Relaxed structures: P42/mnm RuO2(100) on I41/a CaWO4(001)

6 cells of RuO2(100) on 3 of CaWO4(001), with [01-1] along [100]; the film is strained by +2.4% and −4.2% in the plane and +1.3% along its normal. The learned potential PET-MAD placed the film on the substrate, for up to three pairs of terminations. DFT then relaxed up to 6 Å on each side of the interface, with the rest of the substrate held and the rest of the film rigid, and the same atoms of each slab alone.

The interface (21 Ca, 156 O, 36 Ru and 21 W atoms), relaxed in r2SCAN+rVV10:
234
Lattice="5.2217 0 0 0 15.6651 0 0 0 46.08" pbc="T T F"
O 4.329 1.166 6.631
O 0.888 4.069 6.631
O 4.329 6.388 6.631
O 0.888 9.291 6.631
O 4.329 11.61 6.631
O 0.888 14.512 6.631
W 5.217 0.004 7.615
Ca 2.607 2.612 7.639
W 5.217 5.226 7.615
Ca 2.607 7.833 7.639
W 5.217 10.448 7.615
Ca 2.607 13.055 7.639
O 1.287 0.911 8.517
O 3.929 4.314 8.515
O 1.287 6.133 8.517
O 3.929 9.536 8.515
O 1.287 11.355 8.517
O 3.929 14.757 8.515
O 3.968 1.751 9.429
O 1.252 3.473 9.431
O 3.968 6.973 9.429
O 1.252 8.695 9.431
O 3.968 12.194 9.429
O 1.252 13.916 9.431
Ca 2.609 0.001 10.37
W 5.221 2.611 10.378
Ca 2.609 5.222 10.37
W 5.221 7.832 10.378
Ca 2.609 10.444 10.37
W 5.221 13.054 10.378
O 0.816 1.363 11.357
O 4.404 3.86 11.357
O 0.816 6.584 11.357
O 4.404 9.082 11.357
O 0.816 11.806 11.357
O 4.404 14.303 11.357
O 3.429 1.351 12.242
O 1.793 3.871 12.242
O 3.429 6.573 12.242
O 1.793 9.092 12.242
O 3.429 11.795 12.242
O 1.793 14.314 12.242
Ca 0 0 13.22
W 2.611 2.611 13.22
Ca 0 5.222 13.22
W 2.611 7.833 13.22
Ca 0 10.443 13.22
W 2.611 13.054 13.22
O 1.351 1.793 14.198
O 3.87 3.429 14.198
O 1.351 7.014 14.198
O 3.87 8.651 14.198
O 1.351 12.236 14.198
O 3.87 13.872 14.198
O 3.87 0.818 15.057
O 1.351 4.404 15.057
O 3.87 6.04 15.057
O 1.351 9.625 15.057
O 3.87 11.262 15.057
O 1.351 14.847 15.057
W 2.611 0 16.035
Ca 0 2.611 16.035
W 2.611 5.222 16.035
Ca 0 7.833 16.035
W 2.611 10.443 16.035
Ca 0 13.054 16.035
O 1.793 1.26 17.013
O 3.429 3.962 17.013
O 1.793 6.481 17.013
O 3.429 9.184 17.013
O 1.793 11.703 17.013
O 3.429 14.406 17.013
O 4.404 1.26 17.872
O 0.818 3.962 17.872
O 4.404 6.481 17.872
O 0.818 9.184 17.872
O 4.404 11.703 17.872
O 0.818 14.406 17.872
W 0 0 18.849
Ca 2.611 2.611 18.849
W 0 5.222 18.849
Ca 2.611 7.833 18.849
W 0 10.443 18.849
Ca 2.611 13.054 18.849
O 1.26 0.818 19.827
O 3.962 4.404 19.827
O 1.26 6.04 19.827
O 3.962 9.625 19.827
O 1.26 11.262 19.827
O 3.962 14.847 19.827
O 1.25 3.463 20.629
O 4.052 12.229 20.602
O 3.98 1.779 20.654
O 3.966 7.051 20.827
O 1.183 8.615 20.805
O 1.257 13.831 20.844
W 0.016 2.625 21.602
Ca 2.589 10.427 21.637
Ca 2.583 5.29 21.704
Ca 2.669 15.642 21.657
W 5.219 12.932 21.756
W 5.18 7.862 21.872
O 0.931 1.368 22.503
O 4.394 3.891 22.543
O 0.936 11.699 22.644
O 0.673 6.415 22.727
O 4.138 9.102 22.679
O 4.49 14.342 22.743
O 3.73 12.043 23.151
O 3.618 1.534 23.526
O 1.773 3.705 23.483
O 1.263 8.77 23.515
O 2.076 14.366 23.718
O 3.16 6.635 23.789
Ca 0.257 0.175 24.27
Ca 5.187 4.914 24.408
Ca 4.953 10.422 24.421
W 3.367 13.344 24.442
W 2.656 2.606 24.588
W 1.941 7.569 24.738
O 4.83 14.03 25.319
O 3.212 11.733 25.424
O 1.796 1.266 25.479
O 0.519 6.717 25.514
O 3.732 3.662 25.576
O 2.339 8.937 25.827
O 1.2 3.625 26.105
O 4.515 0.992 26.258
O 2.95 6.385 26.305
O 0.823 11.526 26.254
O 2.563 13.96 26.254
O 4.792 8.981 26.357
Ru 4.236 14.917 27.148
Ru 0.824 1.893 27.151
Ru 2.67 4.564 27.158
Ru 4.512 7.209 27.154
Ru 1.026 9.84 27.207
Ru 2.415 12.22 27.169
O 0.653 0.049 27.946
O 4.307 5.336 27.939
O 2.456 2.71 27.963
O 0.846 7.973 28.016
O 4.084 13.095 27.957
O 2.608 10.5 28.099
O 5.072 2.703 28.54
O 1.657 5.327 28.54
O 3.301 0.087 28.55
O 3.454 7.89 28.586
O 5.163 10.532 28.617
O 1.525 13.121 28.604
Ru 3.488 1.899 29.385
Ru 0.06 4.502 29.389
Ru 1.841 7.109 29.421
Ru 5.184 12.337 29.402
Ru 1.714 14.938 29.386
Ru 3.608 9.676 29.475
O 1.901 1.076 30.245
O 3.681 3.701 30.252
O 0.238 6.302 30.269
O 2.004 8.891 30.314
O 3.678 11.483 30.327
O 0.139 14.137 30.261
O 4.527 1.081 30.81
O 1.073 3.68 30.814
O 2.839 6.267 30.823
O 4.599 8.87 30.847
O 1.054 11.543 30.819
O 2.779 14.135 30.811
Ru 0.889 1.891 31.679
Ru 2.642 4.495 31.686
Ru 4.398 7.096 31.698
Ru 0.914 9.728 31.694
Ru 2.623 12.341 31.684
Ru 4.359 14.954 31.682
O 0.71 0.107 32.578
O 2.451 2.718 32.578
O 4.191 5.329 32.578
O 0.71 7.939 32.578
O 2.451 10.55 32.578
O 4.191 13.161 32.578
O 3.319 0.113 33.044
O 5.06 2.724 33.044
O 1.579 5.334 33.044
O 3.319 7.945 33.044
O 5.06 10.556 33.044
O 1.579 13.167 33.044
Ru 3.521 1.874 33.945
Ru 0.04 4.485 33.945
Ru 1.78 7.096 33.945
Ru 3.521 9.707 33.945
Ru 0.04 12.318 33.945
Ru 1.78 14.928 33.945
O 1.961 1.052 34.81
O 3.702 3.662 34.81
O 0.221 6.273 34.81
O 1.961 8.884 34.81
O 3.702 11.495 34.81
O 0.221 14.106 34.81
O 4.572 1.049 35.347
O 1.09 3.66 35.347
O 2.831 6.271 35.347
O 4.572 8.882 35.347
O 1.09 11.493 35.347
O 2.831 14.104 35.347
Ru 0.921 1.867 36.221
Ru 2.662 4.478 36.221
Ru 4.402 7.088 36.221
Ru 0.921 9.699 36.221
Ru 2.662 12.31 36.221
Ru 4.402 14.921 36.221
O 0.756 0.068 37.078
O 2.497 2.679 37.078
O 4.237 5.29 37.078
O 0.756 7.901 37.078
O 2.497 10.512 37.078
O 4.237 13.123 37.078
O 3.384 0.053 37.654
O 5.125 2.664 37.654
O 1.644 5.274 37.654
O 3.384 7.885 37.654
O 5.125 10.496 37.654
O 1.644 13.107 37.654
Ru 3.468 1.916 38.496
Ru 5.208 4.527 38.496
Ru 1.727 7.138 38.496
Ru 3.468 9.749 38.496
Ru 5.208 12.36 38.496
Ru 1.727 14.97 38.496
O 2.116 0.933 39.402
O 3.857 3.544 39.402
O 0.376 6.155 39.402
O 2.116 8.766 39.402
O 3.857 11.377 39.402
O 0.376 13.988 39.402

The strained slab of P42/mnm RuO2(100) alone (72 O and 36 Ru atoms), relaxed in r2SCAN+rVV10:
108
Lattice="5.2217 0 0 0 15.6651 0 0 0 26.88" pbc="T T F"
O 4.74 0.924 6.838
O 1.26 3.535 6.838
O 3 6.146 6.839
O 4.74 8.757 6.839
O 1.26 11.367 6.839
O 3 13.979 6.839
Ru 0.847 1.917 7.767
Ru 2.588 4.527 7.767
Ru 4.329 7.139 7.767
Ru 0.847 9.749 7.767
Ru 2.588 12.36 7.767
Ru 4.329 14.971 7.767
O 0.765 0.046 8.607
O 2.506 2.656 8.606
O 4.247 5.267 8.606
O 0.765 7.878 8.606
O 2.506 10.489 8.605
O 4.247 13.1 8.606
O 3.363 0.075 9.19
O 5.103 2.686 9.189
O 1.622 5.296 9.19
O 3.363 7.907 9.19
O 5.103 10.518 9.19
O 1.622 13.129 9.189
Ru 3.527 1.87 10.038
Ru 0.046 4.481 10.038
Ru 1.787 7.091 10.038
Ru 3.527 9.702 10.038
Ru 0.046 12.313 10.038
Ru 1.787 14.924 10.038
O 1.945 1.062 10.902
O 3.686 3.672 10.903
O 0.205 6.283 10.902
O 1.945 8.894 10.902
O 3.686 11.505 10.902
O 0.205 14.116 10.902
O 4.557 1.062 11.445
O 1.076 3.673 11.446
O 2.817 6.283 11.445
O 4.558 8.894 11.445
O 1.076 11.505 11.446
O 2.817 14.116 11.446
Ru 0.898 1.886 12.315
Ru 2.638 4.497 12.315
Ru 4.379 7.107 12.315
Ru 0.898 9.718 12.315
Ru 2.638 12.329 12.315
Ru 4.379 14.94 12.315
O 0.712 0.101 13.204
O 2.453 2.711 13.204
O 4.193 5.322 13.204
O 0.712 7.933 13.204
O 2.453 10.544 13.204
O 4.193 13.155 13.204
O 3.322 0.106 13.67
O 5.062 2.717 13.67
O 1.581 5.328 13.67
O 3.322 7.939 13.67
O 5.062 10.55 13.67
O 1.581 13.161 13.67
Ru 3.523 1.868 14.571
Ru 0.042 4.479 14.571
Ru 1.783 7.09 14.571
Ru 3.523 9.7 14.571
Ru 0.042 12.311 14.571
Ru 1.783 14.922 14.571
O 1.963 1.045 15.436
O 3.704 3.656 15.436
O 0.223 6.267 15.436
O 1.963 8.878 15.436
O 3.704 11.489 15.436
O 0.223 14.1 15.436
O 4.574 1.043 15.973
O 1.093 3.654 15.973
O 2.833 6.265 15.973
O 4.574 8.876 15.973
O 1.093 11.487 15.973
O 2.833 14.097 15.973
Ru 0.923 1.861 16.847
Ru 2.664 4.471 16.847
Ru 4.404 7.082 16.847
Ru 0.923 9.693 16.847
Ru 2.664 12.304 16.847
Ru 4.404 14.915 16.847
O 0.759 0.062 17.703
O 2.499 2.673 17.703
O 4.24 5.284 17.703
O 0.759 7.895 17.703
O 2.499 10.505 17.703
O 4.24 13.116 17.703
O 3.386 0.046 18.28
O 5.127 2.657 18.28
O 1.646 5.268 18.28
O 3.386 7.879 18.28
O 5.127 10.49 18.28
O 1.646 13.101 18.28
Ru 3.47 1.91 19.122
Ru 5.211 4.521 19.122
Ru 1.729 7.132 19.122
Ru 3.47 9.742 19.122
Ru 5.211 12.353 19.122
Ru 1.729 14.964 19.122
O 2.119 0.927 20.028
O 3.859 3.538 20.028
O 0.378 6.149 20.028
O 2.119 8.759 20.028
O 3.859 11.37 20.028
O 0.378 13.981 20.028
